Relaxed structures from a DFT study of the etch step *AlCl + *Cl → AlCl2(g) (the Al is an adatom, and takes Cl from the terrace) on RuAl(110) with 4.0 Cl per nm² on its terrace

They can include metastable forms and reference structures, such as a clean host or a free molecule. Learned potentials proposed many of the starting structures, and made any amorphous part.

A slab (Al33Cl5Ru32), relaxed in r2SCAN+rVV10 with the first 32 atoms held:
70
Lattice="11.9071 0 0 -5.9535 8.4196 0 0 0 22.5" pbc="T T F"
Al 1.488 0 6
Al 4.465 0 6
Al 7.442 0 6
Al 10.419 0 6
Ru 0 2.105 6
Ru 2.977 2.105 6
Ru 5.954 2.105 6
Ru 8.93 2.105 6
Al -1.488 4.21 6
Al 1.488 4.21 6
Al 4.465 4.21 6
Al 7.442 4.21 6
Ru -2.977 6.315 6
Ru 0 6.315 6
Ru 2.977 6.315 6
Ru 5.954 6.315 6
Ru 0 0 8.105
Ru 2.977 0 8.105
Ru 5.954 0 8.105
Ru 8.93 0 8.105
Al -1.488 2.105 8.105
Al 1.488 2.105 8.105
Al 4.465 2.105 8.105
Al 7.442 2.105 8.105
Ru -2.977 4.21 8.105
Ru 0 4.21 8.105
Ru 2.977 4.21 8.105
Ru 5.954 4.21 8.105
Al -4.465 6.315 8.105
Al -1.488 6.315 8.105
Al 1.488 6.315 8.105
Al 4.465 6.315 8.105
Al 4.475 4.21 10.121
Al 4.463 0.008 10.234
Ru 0.006 2.091 10.204
Ru 2.968 2.1 10.206
Ru 5.954 2.102 10.205
Ru 8.927 2.096 10.198
Al -1.489 4.199 10.19
Al 1.474 4.213 10.214
Al 7.448 4.213 10.177
Ru -2.97 6.313 10.195
Ru -0.004 6.313 10.205
Ru 2.974 6.328 10.191
Ru 5.953 6.319 10.187
Al -4.438 8.402 10.214
Al 1.459 8.416 10.213
Al 4.467 8.407 10.204
Ru 5.872 4.273 12.234
Al 7.472 6.237 12.242
Al -1.483 6.316 12.213
Al 1.451 6.26 12.226
Al 10.429 1.939 12.255
Al 4.454 2.121 12.265
Al 1.523 2.215 12.252
Al 7.403 2.247 12.263
Ru -2.932 4.217 12.306
Ru 3.082 4.268 12.281
Al 4.462 6.439 12.293
Ru -5.856 8.378 12.295
Ru 2.885 8.396 12.287
Ru -0.079 4.21 12.415
Ru 2.972 0.003 12.479
Ru 5.965 0.035 12.474
Cl 1.367 0.839 14.219
Cl 7.57 0.885 14.197
Cl -1.597 3.341 14.18
Al 1.644 4.298 14.192
Cl -1.474 7.525 14.233
Cl 1.537 4.296 16.279

A slab (Al33Cl5Ru32), relaxed in r2SCAN+rVV10 with the first 32 atoms held:
70
Lattice="11.9071 0 0 -5.9535 8.4196 0 0 0 22.5" pbc="T T F"
Al 1.488 0 6
Al 4.465 0 6
Al 7.442 0 6
Al 10.419 0 6
Ru 0 2.105 6
Ru 2.977 2.105 6
Ru 5.954 2.105 6
Ru 8.93 2.105 6
Al -1.488 4.21 6
Al 1.488 4.21 6
Al 4.465 4.21 6
Al 7.442 4.21 6
Ru -2.977 6.315 6
Ru 0 6.315 6
Ru 2.977 6.315 6
Ru 5.954 6.315 6
Ru 0 0 8.105
Ru 2.977 0 8.105
Ru 5.954 0 8.105
Ru 8.93 0 8.105
Al -1.488 2.105 8.105
Al 1.488 2.105 8.105
Al 4.465 2.105 8.105
Al 7.442 2.105 8.105
Ru -2.977 4.21 8.105
Ru 0 4.21 8.105
Ru 2.977 4.21 8.105
Ru 5.954 4.21 8.105
Al -4.465 6.315 8.105
Al -1.488 6.315 8.105
Al 1.488 6.315 8.105
Al 4.465 6.315 8.105
Al -1.504 4.211 10.122
Al 4.48 4.211 10.121
Al 4.454 0.006 10.238
Al 7.442 0.009 10.154
Al 10.43 0.006 10.238
Ru 0.013 2.097 10.202
Ru 2.964 2.097 10.203
Ru 5.947 2.102 10.194
Ru 8.937 2.102 10.194
Al 1.488 4.222 10.21
Al 7.442 4.206 10.225
Ru -2.974 6.32 10.214
Ru 0 6.331 10.196
Ru 2.977 6.331 10.196
Ru 5.951 6.32 10.213
Al -4.465 8.407 10.203
Al 7.442 2.117 12.242
Al 1.489 2.228 12.241
Al -4.466 6.318 12.23
Al 1.489 6.278 12.23
Ru 6.01 0.043 12.339
Ru 8.875 0.044 12.339
Al 4.461 2.082 12.261
Al 10.424 2.084 12.261
Ru -0.122 4.214 12.289
Ru 3.102 4.214 12.29
Al -1.498 6.309 12.253
Al 4.475 6.311 12.252
Ru -2.904 4.174 12.35
Ru 5.878 4.175 12.351
Ru 0.059 0.001 12.456
Ru 2.916 0 12.455
Al 1.489 4.257 14.13
Cl 7.441 4.866 14.134
Cl -1.395 7.703 14.163
Cl 4.37 7.706 14.163
Cl 1.488 0.964 14.265
Cl 1.493 4.445 16.213

A slab (Al33Cl5Ru32), relaxed in r2SCAN+rVV10 with the first 32 atoms held:
70
Lattice="11.9071 0 0 -5.9535 8.4196 0 0 0 22.5" pbc="T T F"
Al 1.488 0 6
Al 4.465 0 6
Al 7.442 0 6
Al 10.419 0 6
Ru 0 2.105 6
Ru 2.977 2.105 6
Ru 5.954 2.105 6
Ru 8.93 2.105 6
Al -1.488 4.21 6
Al 1.488 4.21 6
Al 4.465 4.21 6
Al 7.442 4.21 6
Ru -2.977 6.315 6
Ru 0 6.315 6
Ru 2.977 6.315 6
Ru 5.954 6.315 6
Ru 0 0 8.105
Ru 2.977 0 8.105
Ru 5.954 0 8.105
Ru 8.93 0 8.105
Al -1.488 2.105 8.105
Al 1.488 2.105 8.105
Al 4.465 2.105 8.105
Al 7.442 2.105 8.105
Ru -2.977 4.21 8.105
Ru 0 4.21 8.105
Ru 2.977 4.21 8.105
Ru 5.954 4.21 8.105
Al -4.465 6.315 8.105
Al -1.488 6.315 8.105
Al 1.488 6.315 8.105
Al 4.465 6.315 8.105
Al 4.479 4.205 10.107
Al 1.478 0.003 10.169
Al 10.405 0.005 10.227
Ru -0.003 2.108 10.198
Ru 2.976 2.091 10.185
Ru 5.951 2.105 10.195
Ru 8.924 2.111 10.21
Al -1.503 4.225 10.2
Al 1.477 4.205 10.23
Al 7.444 4.218 10.226
Ru -2.988 6.315 10.196
Ru 0.005 6.303 10.208
Ru 2.99 6.315 10.197
Ru 5.949 6.318 10.191
Al -1.468 8.408 10.2
Al 1.498 8.406 10.213
Al 1.473 2.143 12.243
Al 10.395 2.063 12.22
Al 7.441 2.174 12.217
Al 1.521 6.228 12.227
Al 4.444 6.298 12.25
Al -4.473 6.387 12.226
Ru 0.01 0.036 12.32
Ru 2.929 0.039 12.257
Al 4.5 1.994 12.296
Ru 3.126 4.14 12.289
Ru 5.846 4.179 12.322
Al -1.495 6.425 12.262
Ru 0.082 8.378 12.328
Ru -2.974 4.275 12.436
Ru -0.094 4.254 12.431
Ru 2.96 8.398 12.453
Cl 7.238 4.983 14.141
Cl 7.401 0.932 14.207
Cl -1.55 3.31 14.228
Al 1.669 4.25 14.174
Cl 4.603 7.639 14.202
Cl 1.595 4.23 16.26

A slab (Al33Cl5Ru32, net moment 1.7 μB), relaxed in r2SCAN+rVV10 with the first 32 atoms held:
70
Lattice="11.9071 0 0 -5.9535 8.4196 0 0 0 22.5" pbc="T T F"
Al 1.488 0 6
Al 4.465 0 6
Al 7.442 0 6
Al 10.419 0 6
Ru 0 2.105 6
Ru 2.977 2.105 6
Ru 5.954 2.105 6
Ru 8.93 2.105 6
Al -1.488 4.21 6
Al 1.488 4.21 6
Al 4.465 4.21 6
Al 7.442 4.21 6
Ru -2.977 6.315 6
Ru 0 6.315 6
Ru 2.977 6.315 6
Ru 5.954 6.315 6
Ru 0 0 8.105
Ru 2.977 0 8.105
Ru 5.954 0 8.105
Ru 8.93 0 8.105
Al -1.488 2.105 8.105
Al 1.488 2.105 8.105
Al 4.465 2.105 8.105
Al 7.442 2.105 8.105
Ru -2.977 4.21 8.105
Ru 0 4.21 8.105
Ru 2.977 4.21 8.105
Ru 5.954 4.21 8.105
Al -4.465 6.315 8.105
Al -1.488 6.315 8.105
Al 1.488 6.315 8.105
Al 4.465 6.315 8.105
Al 4.479 4.206 10.107
Al 1.481 0.003 10.165
Al 10.404 0.006 10.223
Ru -0.001 2.107 10.201
Ru 2.976 2.092 10.187
Ru 5.95 2.104 10.197
Ru 8.924 2.111 10.211
Al -1.502 4.224 10.2
Al 1.477 4.206 10.23
Al 7.444 4.217 10.226
Ru -2.989 6.314 10.198
Ru 0.004 6.303 10.21
Ru 2.99 6.316 10.198
Ru 5.949 6.319 10.193
Al -1.471 8.408 10.198
Al 1.498 8.407 10.213
Al 1.477 2.147 12.245
Al 10.397 2.064 12.219
Al 7.44 2.173 12.217
Al 1.521 6.229 12.226
Al -4.473 6.382 12.226
Ru 0.019 0.038 12.322
Ru 2.926 0.036 12.269
Al 4.497 1.994 12.295
Ru 3.129 4.143 12.29
Ru 5.842 4.178 12.322
Al 4.445 6.303 12.25
Al -1.497 6.421 12.263
Ru 0.075 8.376 12.33
Ru -2.974 4.273 12.437
Ru -0.094 4.254 12.433
Ru 2.961 8.4 12.451
Cl 7.237 4.98 14.143
Cl 7.4 0.932 14.206
Cl -1.549 3.309 14.229
Al 1.671 4.253 14.176
Cl 4.606 7.639 14.205
Cl 1.591 4.233 16.261

A slab (Al32Cl3Ru32, net moment 0.2 μB), relaxed in r2SCAN+rVV10 with the first 32 atoms held:
67
Lattice="11.9071 0 0 -5.9535 8.4196 0 0 0 22.5" pbc="T T F"
Al 1.488 0 6
Al 4.465 0 6
Al 7.442 0 6
Al 10.419 0 6
Ru 0 2.105 6
Ru 2.977 2.105 6
Ru 5.954 2.105 6
Ru 8.93 2.105 6
Al -1.488 4.21 6
Al 1.488 4.21 6
Al 4.465 4.21 6
Al 7.442 4.21 6
Ru -2.977 6.315 6
Ru 0 6.315 6
Ru 2.977 6.315 6
Ru 5.954 6.315 6
Ru 0 0 8.105
Ru 2.977 0 8.105
Ru 5.954 0 8.105
Ru 8.93 0 8.105
Al -1.488 2.105 8.105
Al 1.488 2.105 8.105
Al 4.465 2.105 8.105
Al 7.442 2.105 8.105
Ru -2.977 4.21 8.105
Ru 0 4.21 8.105
Ru 2.977 4.21 8.105
Ru 5.954 4.21 8.105
Al -4.465 6.315 8.105
Al -1.488 6.315 8.105
Al 1.488 6.315 8.105
Al 4.465 6.315 8.105
Al 1.478 0.007 10.185
Al 10.407 0.006 10.227
Ru 0.002 2.103 10.19
Ru 2.976 2.099 10.191
Ru 5.951 2.097 10.189
Ru 8.925 2.103 10.196
Al -1.495 4.212 10.177
Al 1.482 4.209 10.18
Al 4.475 4.202 10.17
Al 7.441 4.206 10.218
Ru -2.983 6.316 10.198
Ru -0.001 6.315 10.195
Ru 2.987 6.314 10.201
Ru 5.956 6.316 10.205
Al -1.476 8.41 10.186
Al 1.503 8.404 10.227
Al 7.455 2.126 12.218
Al -1.517 2.16 12.236
Ru -0.026 0.061 12.329
Ru 2.988 0.056 12.273
Al 1.452 2.115 12.295
Al 4.511 2.084 12.27
Ru 3.001 4.143 12.258
Ru -0.034 4.22 12.273
Ru 5.945 4.183 12.334
Al 1.509 6.24 12.252
Al 4.447 6.237 12.256
Al -4.462 6.44 12.254
Al -1.487 6.358 12.284
Ru 0.031 8.374 12.335
Ru -2.984 4.23 12.351
Ru 8.933 0 12.473
Cl 7.344 0.821 14.231
Cl 7.384 4.988 14.172
Cl 4.613 7.571 14.204

A slab (Al32Cl3Ru32, net moment 0.6 μB), relaxed in r2SCAN+rVV10 with the first 32 atoms held:
67
Lattice="11.9071 0 0 -5.9535 8.4196 0 0 0 22.5" pbc="T T F"
Al 1.488 0 6
Al 4.465 0 6
Al 7.442 0 6
Al 10.419 0 6
Ru 0 2.105 6
Ru 2.977 2.105 6
Ru 5.954 2.105 6
Ru 8.93 2.105 6
Al -1.488 4.21 6
Al 1.488 4.21 6
Al 4.465 4.21 6
Al 7.442 4.21 6
Ru -2.977 6.315 6
Ru 0 6.315 6
Ru 2.977 6.315 6
Ru 5.954 6.315 6
Ru 0 0 8.105
Ru 2.977 0 8.105
Ru 5.954 0 8.105
Ru 8.93 0 8.105
Al -1.488 2.105 8.105
Al 1.488 2.105 8.105
Al 4.465 2.105 8.105
Al 7.442 2.105 8.105
Ru -2.977 4.21 8.105
Ru 0 4.21 8.105
Ru 2.977 4.21 8.105
Ru 5.954 4.21 8.105
Al -4.465 6.315 8.105
Al -1.488 6.315 8.105
Al 1.488 6.315 8.105
Al 4.465 6.315 8.105
Al 1.5 0.001 10.186
Al 4.465 0.006 10.215
Al 7.43 0.001 10.186
Ru -0.004 2.103 10.187
Ru 2.975 2.109 10.188
Ru 5.955 2.109 10.188
Ru 8.934 2.103 10.188
Al -1.488 4.199 10.183
Al 1.492 4.202 10.207
Al 4.465 4.21 10.192
Al 7.438 4.202 10.207
Ru -2.978 6.307 10.216
Ru 0.001 6.307 10.216
Ru 2.972 6.311 10.207
Ru 5.958 6.311 10.207
Al 4.465 8.412 10.162
Al 1.51 2.042 12.24
Al 7.421 2.042 12.24
Al 4.465 2.18 12.236
Ru 3.013 0.043 12.342
Ru 5.917 0.043 12.342
Ru 8.971 0.027 12.267
Ru 11.866 0.028 12.267
Al -1.488 2.134 12.27
Ru 0.027 4.141 12.333
Ru 8.903 4.142 12.333
Ru 2.952 4.19 12.349
Ru 5.978 4.19 12.349
Al -1.488 6.184 12.262
Al 4.465 6.301 12.28
Al -4.467 6.424 12.286
Al 1.491 6.424 12.286
Cl 1.425 4.999 14.199
Cl 7.504 4.998 14.199
Cl -1.488 7.583 14.162

A slab (Al32Cl3Ru32, net moment 0.8 μB), relaxed in r2SCAN+rVV10 with the first 32 atoms held:
67
Lattice="11.9071 0 0 -5.9535 8.4196 0 0 0 22.5" pbc="T T F"
Al 1.488 0 6
Al 4.465 0 6
Al 7.442 0 6
Al 10.419 0 6
Ru 0 2.105 6
Ru 2.977 2.105 6
Ru 5.954 2.105 6
Ru 8.93 2.105 6
Al -1.488 4.21 6
Al 1.488 4.21 6
Al 4.465 4.21 6
Al 7.442 4.21 6
Ru -2.977 6.315 6
Ru 0 6.315 6
Ru 2.977 6.315 6
Ru 5.954 6.315 6
Ru 0 0 8.105
Ru 2.977 0 8.105
Ru 5.954 0 8.105
Ru 8.93 0 8.105
Al -1.488 2.105 8.105
Al 1.488 2.105 8.105
Al 4.465 2.105 8.105
Al 7.442 2.105 8.105
Ru -2.977 4.21 8.105
Ru 0 4.21 8.105
Ru 2.977 4.21 8.105
Ru 5.954 4.21 8.105
Al -4.465 6.315 8.105
Al -1.488 6.315 8.105
Al 1.488 6.315 8.105
Al 4.465 6.315 8.105
Al 1.481 0.014 10.199
Al 10.414 0.003 10.191
Ru -0.007 2.103 10.201
Ru 2.988 2.098 10.205
Ru 5.957 2.106 10.212
Ru 8.923 2.105 10.203
Al -1.484 4.211 10.163
Al 1.5 4.21 10.19
Al 4.458 4.223 10.207
Al 7.435 4.216 10.178
Ru -2.98 6.323 10.197
Ru -0.008 6.317 10.194
Ru 2.976 6.321 10.194
Ru 5.968 6.322 10.201
Al -1.483 8.417 10.181
Al 1.488 8.413 10.208
Al 4.461 6.391 12.241
Ru 0.029 0.049 12.344
Al 4.453 1.99 12.282
Al 10.414 2.083 12.29
Al 1.5 2.177 12.255
Al 7.443 2.199 12.277
Ru -2.947 4.228 12.256
Ru -0.036 4.207 12.273
Ru 3.029 4.238 12.348
Ru 5.918 4.24 12.316
Al 1.502 6.238 12.255
Al 7.419 6.24 12.296
Al -1.48 6.327 12.278
Ru -3.018 8.411 12.324
Ru 0.013 8.358 12.334
Ru 2.942 8.394 12.345
Cl 7.373 0.791 14.193
Cl 4.537 3.43 14.2
Cl -4.464 7.724 14.246

A slab (Al32Cl3Ru32, net moment 0.8 μB), relaxed in r2SCAN+rVV10 with the first 32 atoms held:
67
Lattice="11.9071 0 0 -5.9535 8.4196 0 0 0 22.5" pbc="T T F"
Al 1.488 0 6
Al 4.465 0 6
Al 7.442 0 6
Al 10.419 0 6
Ru 0 2.105 6
Ru 2.977 2.105 6
Ru 5.954 2.105 6
Ru 8.93 2.105 6
Al -1.488 4.21 6
Al 1.488 4.21 6
Al 4.465 4.21 6
Al 7.442 4.21 6
Ru -2.977 6.315 6
Ru 0 6.315 6
Ru 2.977 6.315 6
Ru 5.954 6.315 6
Ru 0 0 8.105
Ru 2.977 0 8.105
Ru 5.954 0 8.105
Ru 8.93 0 8.105
Al -1.488 2.105 8.105
Al 1.488 2.105 8.105
Al 4.465 2.105 8.105
Al 7.442 2.105 8.105
Ru -2.977 4.21 8.105
Ru 0 4.21 8.105
Ru 2.977 4.21 8.105
Ru 5.954 4.21 8.105
Al -4.465 6.315 8.105
Al -1.488 6.315 8.105
Al 1.488 6.315 8.105
Al 4.465 6.315 8.105
Al 1.484 0 10.163
Al 10.407 -0.001 10.19
Ru 0.007 2.107 10.201
Ru 2.984 2.105 10.203
Ru 5.95 2.104 10.212
Ru 8.919 2.112 10.205
Al -1.481 4.196 10.199
Al 1.493 4.207 10.191
Al 4.465 4.217 10.208
Al 7.436 4.212 10.181
Ru -2.973 6.306 10.197
Ru -0.014 6.307 10.2
Ru 2.978 6.308 10.194
Ru 5.961 6.312 10.195
Al -1.482 8.413 10.178
Al 1.495 8.407 10.208
Al 1.492 6.239 12.24
Ru 0.036 0.004 12.273
Al 4.464 2.011 12.277
Al 10.408 2.033 12.255
Al 1.493 2.128 12.29
Al 7.453 2.22 12.282
Ru -2.936 4.218 12.324
Ru -0.028 4.162 12.343
Ru 3.012 4.236 12.344
Ru 5.94 4.272 12.334
Al 7.434 6.303 12.278
Al -1.466 6.39 12.296
Al 4.452 6.392 12.255
Ru -3.007 8.402 12.257
Ru 0.035 8.389 12.316
Ru 2.924 8.391 12.348
Cl 7.369 0.783 14.2
Cl 4.534 3.42 14.193
Cl -1.492 4.902 14.247

A slab (Al32Cl3Ru32, net moment 0.2 μB), relaxed in r2SCAN+rVV10 with the first 32 atoms held:
67
Lattice="11.9071 0 0 -5.9535 8.4196 0 0 0 22.5" pbc="T T F"
Al 1.488 0 6
Al 4.465 0 6
Al 7.442 0 6
Al 10.419 0 6
Ru 0 2.105 6
Ru 2.977 2.105 6
Ru 5.954 2.105 6
Ru 8.93 2.105 6
Al -1.488 4.21 6
Al 1.488 4.21 6
Al 4.465 4.21 6
Al 7.442 4.21 6
Ru -2.977 6.315 6
Ru 0 6.315 6
Ru 2.977 6.315 6
Ru 5.954 6.315 6
Ru 0 0 8.105
Ru 2.977 0 8.105
Ru 5.954 0 8.105
Ru 8.93 0 8.105
Al -1.488 2.105 8.105
Al 1.488 2.105 8.105
Al 4.465 2.105 8.105
Al 7.442 2.105 8.105
Ru -2.977 4.21 8.105
Ru 0 4.21 8.105
Ru 2.977 4.21 8.105
Ru 5.954 4.21 8.105
Al -4.465 6.315 8.105
Al -1.488 6.315 8.105
Al 1.488 6.315 8.105
Al 4.465 6.315 8.105
Al 7.428 0.015 10.228
Al 10.406 0.01 10.184
Ru 0.006 2.103 10.198
Ru 2.974 2.104 10.205
Ru 5.943 2.106 10.201
Ru 8.931 2.105 10.195
Al -1.481 4.208 10.179
Al 1.489 4.213 10.217
Al 4.456 4.218 10.171
Al 7.448 4.211 10.178
Ru -2.979 6.316 10.19
Ru 0.005 6.317 10.196
Ru 2.979 6.323 10.188
Ru 5.954 6.32 10.191
Al -4.456 8.413 10.187
Al -1.476 8.413 10.225
Al -1.459 6.256 12.237
Al 1.476 6.298 12.217
Ru 8.906 0.045 12.337
Al 1.485 1.974 12.257
Al 10.415 2.07 12.284
Al 4.484 2.188 12.258
Al 7.423 2.175 12.25
Ru -2.949 4.201 12.274
Ru 0.011 4.191 12.35
Ru 2.98 4.236 12.332
Ru 5.937 4.276 12.258
Al -4.429 6.314 12.295
Al 4.42 6.328 12.27
Ru -2.945 8.361 12.327
Ru 5.932 8.366 12.273
Ru -0.006 8.418 12.475
Cl 4.318 0.851 14.207
Cl 1.547 3.425 14.174
Cl 1.588 7.61 14.231

A slab (Al32Cl3Ru32, net moment 0.3 μB), relaxed in r2SCAN+rVV10 with the first 32 atoms held:
67
Lattice="11.9071 0 0 -5.9535 8.4196 0 0 0 22.5" pbc="T T F"
Al 1.488 0 6
Al 4.465 0 6
Al 7.442 0 6
Al 10.419 0 6
Ru 0 2.105 6
Ru 2.977 2.105 6
Ru 5.954 2.105 6
Ru 8.93 2.105 6
Al -1.488 4.21 6
Al 1.488 4.21 6
Al 4.465 4.21 6
Al 7.442 4.21 6
Ru -2.977 6.315 6
Ru 0 6.315 6
Ru 2.977 6.315 6
Ru 5.954 6.315 6
Ru 0 0 8.105
Ru 2.977 0 8.105
Ru 5.954 0 8.105
Ru 8.93 0 8.105
Al -1.488 2.105 8.105
Al 1.488 2.105 8.105
Al 4.465 2.105 8.105
Al 7.442 2.105 8.105
Ru -2.977 4.21 8.105
Ru 0 4.21 8.105
Ru 2.977 4.21 8.105
Ru 5.954 4.21 8.105
Al -4.465 6.315 8.105
Al -1.488 6.315 8.105
Al 1.488 6.315 8.105
Al 4.465 6.315 8.105
Al 1.502 0.001 10.187
Al 4.462 0.012 10.217
Al 7.435 0.011 10.177
Ru -0.013 2.107 10.199
Ru 2.974 2.108 10.19
Ru 5.958 2.111 10.187
Ru 8.933 2.115 10.19
Al -1.474 4.212 10.227
Al 1.477 4.198 10.217
Al 4.455 4.212 10.195
Al 7.442 4.215 10.175
Ru -2.976 6.31 10.198
Ru 0.009 6.312 10.213
Ru 2.975 6.314 10.195
Ru 5.953 6.315 10.194
Al 4.466 8.416 10.17
Al 1.49 2.029 12.238
Al 4.451 2.193 12.249
Al -1.481 6.271 12.22
Ru 8.938 0.02 12.26
Ru 5.947 0.068 12.333
Al 10.443 2.035 12.262
Al 7.426 2.106 12.265
Ru 2.913 4.183 12.322
Ru 5.988 4.229 12.279
Ru 8.93 4.203 12.336
Al -4.432 6.306 12.293
Al 4.449 6.283 12.276
Al 1.477 6.412 12.262
Ru 5.951 8.369 12.27
Ru 3.005 0.022 12.354
Ru 0.007 4.164 12.484
Cl 1.553 5.097 14.216
Cl -1.419 7.624 14.182
Cl -1.617 3.503 14.25

A slab (Al33Cl5Ru32, net moment 0.2 μB), relaxed in r2SCAN+rVV10 with the first 32 atoms held:
70
Lattice="11.9071 0 0 -5.9535 8.4196 0 0 0 22.5" pbc="T T F"
Al 1.488 0 6
Al 4.465 0 6
Al 7.442 0 6
Al 10.419 0 6
Ru 0 2.105 6
Ru 2.977 2.105 6
Ru 5.954 2.105 6
Ru 8.93 2.105 6
Al -1.488 4.21 6
Al 1.488 4.21 6
Al 4.465 4.21 6
Al 7.442 4.21 6
Ru -2.977 6.315 6
Ru 0 6.315 6
Ru 2.977 6.315 6
Ru 5.954 6.315 6
Ru 0 0 8.105
Ru 2.977 0 8.105
Ru 5.954 0 8.105
Ru 8.93 0 8.105
Al -1.488 2.105 8.105
Al 1.488 2.105 8.105
Al 4.465 2.105 8.105
Al 7.442 2.105 8.105
Ru -2.977 4.21 8.105
Ru 0 4.21 8.105
Ru 2.977 4.21 8.105
Ru 5.954 4.21 8.105
Al -4.465 6.315 8.105
Al -1.488 6.315 8.105
Al 1.488 6.315 8.105
Al 4.465 6.315 8.105
Al 1.483 0.008 10.207
Al 4.466 0.016 10.184
Al 7.445 0.013 10.202
Ru -0.007 2.108 10.191
Ru 2.981 2.111 10.185
Ru 5.956 2.115 10.179
Ru 8.931 2.1 10.182
Al -1.493 4.208 10.2
Al 1.485 4.201 10.247
Al 4.449 4.213 10.185
Al 7.462 4.208 10.198
Ru -2.975 6.329 10.209
Ru 0 6.32 10.218
Ru 2.961 6.312 10.207
Ru 5.96 6.314 10.195
Al 4.464 8.416 10.19
Al 10.415 2.009 12.239
Al 4.477 2.051 12.237
Al 1.473 2.151 12.181
Al 7.469 2.19 12.237
Ru 5.916 4.19 12.248
Al 4.461 6.359 12.243
Ru 8.891 0.02 12.34
Ru 2.948 0.054 12.333
Ru 5.997 0.062 12.326
Ru -2.9 4.165 12.321
Al 1.476 6.181 12.261
Al 7.452 6.188 12.271
Al -1.483 6.449 12.268
Ru 3.074 4.159 12.421
Ru -5.924 8.417 12.354
Ru -0.072 4.156 12.451
Cl -1.597 5.084 14.2
Cl -4.402 7.628 14.186
Cl 1.453 7.613 14.182
Al 1.45 3.848 14.367
Cl 3.442 4.718 14.869
Cl 0.766 2.931 16.129

A slab (Al33Cl5Ru32, net moment 0.4 μB), relaxed in r2SCAN+rVV10 with the first 32 atoms held:
70
Lattice="11.9071 0 0 -5.9535 8.4196 0 0 0 22.5" pbc="T T F"
Al 1.488 0 6
Al 4.465 0 6
Al 7.442 0 6
Al 10.419 0 6
Ru 0 2.105 6
Ru 2.977 2.105 6
Ru 5.954 2.105 6
Ru 8.93 2.105 6
Al -1.488 4.21 6
Al 1.488 4.21 6
Al 4.465 4.21 6
Al 7.442 4.21 6
Ru -2.977 6.315 6
Ru 0 6.315 6
Ru 2.977 6.315 6
Ru 5.954 6.315 6
Ru 0 0 8.105
Ru 2.977 0 8.105
Ru 5.954 0 8.105
Ru 8.93 0 8.105
Al -1.488 2.105 8.105
Al 1.488 2.105 8.105
Al 4.465 2.105 8.105
Al 7.442 2.105 8.105
Ru -2.977 4.21 8.105
Ru 0 4.21 8.105
Ru 2.977 4.21 8.105
Ru 5.954 4.21 8.105
Al -4.465 6.315 8.105
Al -1.488 6.315 8.105
Al 1.488 6.315 8.105
Al 4.465 6.315 8.105
Al 4.47 0.01 10.181
Al 7.447 0.013 10.202
Ru 0.005 2.103 10.205
Ru 2.968 2.104 10.196
Ru 5.95 2.109 10.186
Ru 8.94 2.1 10.197
Al -1.487 4.203 10.192
Al 1.481 4.203 10.247
Al 4.449 4.204 10.184
Al 7.456 4.204 10.191
Ru -2.967 6.322 10.199
Ru 0.003 6.321 10.213
Ru 2.96 6.306 10.204
Ru 5.95 6.306 10.186
Al -4.476 8.404 10.191
Al 4.463 8.412 10.192
Al 4.476 2.06 12.246
Al 1.463 2.177 12.243
Ru 5.92 4.217 12.248
Al 7.455 6.228 12.242
Ru 2.922 0.007 12.311
Ru 8.888 0.024 12.338
Ru 5.991 0.064 12.323
Al 10.432 2.005 12.272
Al 7.463 2.198 12.251
Ru -2.901 4.176 12.306
Al 1.477 6.195 12.257
Al 4.463 6.371 12.254
Al -1.49 6.455 12.267
Ru -5.905 8.353 12.338
Ru -0.082 4.175 12.444
Ru 3.075 4.184 12.407
Cl 1.522 0.664 14.244
Cl -1.598 5.1 14.193
Cl 1.447 7.61 14.187
Al 1.408 3.968 14.396
Cl 3.53 4.514 14.846
Cl 0.617 3.577 16.306

A slab (Al33Cl5Ru32, net moment 0.1 μB), relaxed in r2SCAN+rVV10 with the first 32 atoms held:
70
Lattice="11.9071 0 0 -5.9535 8.4196 0 0 0 22.5" pbc="T T F"
Al 1.488 0 6
Al 4.465 0 6
Al 7.442 0 6
Al 10.419 0 6
Ru 0 2.105 6
Ru 2.977 2.105 6
Ru 5.954 2.105 6
Ru 8.93 2.105 6
Al -1.488 4.21 6
Al 1.488 4.21 6
Al 4.465 4.21 6
Al 7.442 4.21 6
Ru -2.977 6.315 6
Ru 0 6.315 6
Ru 2.977 6.315 6
Ru 5.954 6.315 6
Ru 0 0 8.105
Ru 2.977 0 8.105
Ru 5.954 0 8.105
Ru 8.93 0 8.105
Al -1.488 2.105 8.105
Al 1.488 2.105 8.105
Al 4.465 2.105 8.105
Al 7.442 2.105 8.105
Ru -2.977 4.21 8.105
Ru 0 4.21 8.105
Ru 2.977 4.21 8.105
Ru 5.954 4.21 8.105
Al -4.465 6.315 8.105
Al -1.488 6.315 8.105
Al 1.488 6.315 8.105
Al 4.465 6.315 8.105
Al -1.53 4.208 10.142
Al 1.494 0.007 10.188
Al 4.467 0.004 10.213
Al 10.426 0.005 10.204
Ru -0.001 2.098 10.198
Ru 2.981 2.112 10.208
Ru 5.959 2.112 10.203
Ru 8.92 2.091 10.207
Al 1.514 4.211 10.2
Al 4.459 4.218 10.212
Al 7.466 4.224 10.205
Ru -2.972 6.33 10.192
Ru 0 6.321 10.193
Ru 2.979 6.318 10.2
Ru 5.952 6.318 10.195
Al 1.483 8.414 10.18
Al 4.483 2.199 12.249
Ru -0.032 4.211 12.244
Al -4.434 6.389 12.238
Ru -0.011 0.033 12.345
Al 7.47 1.982 12.28
Al -1.502 2.144 12.268
Al 1.469 2.108 12.266
Ru 6.048 4.237 12.276
Al 4.503 6.229 12.255
Al -1.508 6.271 12.269
Al 1.468 6.301 12.252
Ru -0.002 8.366 12.336
Ru 3.013 8.389 12.331
Ru -2.981 4.236 12.375
Ru 2.993 4.221 12.404
Ru -2.952 8.418 12.35
Cl 4.531 0.801 14.171
Cl 7.389 3.423 14.183
Cl 4.469 7.686 14.217
Al 0.985 4.208 14.396
Cl 3.15 4.212 14.886
Cl -0.005 4.223 16.251
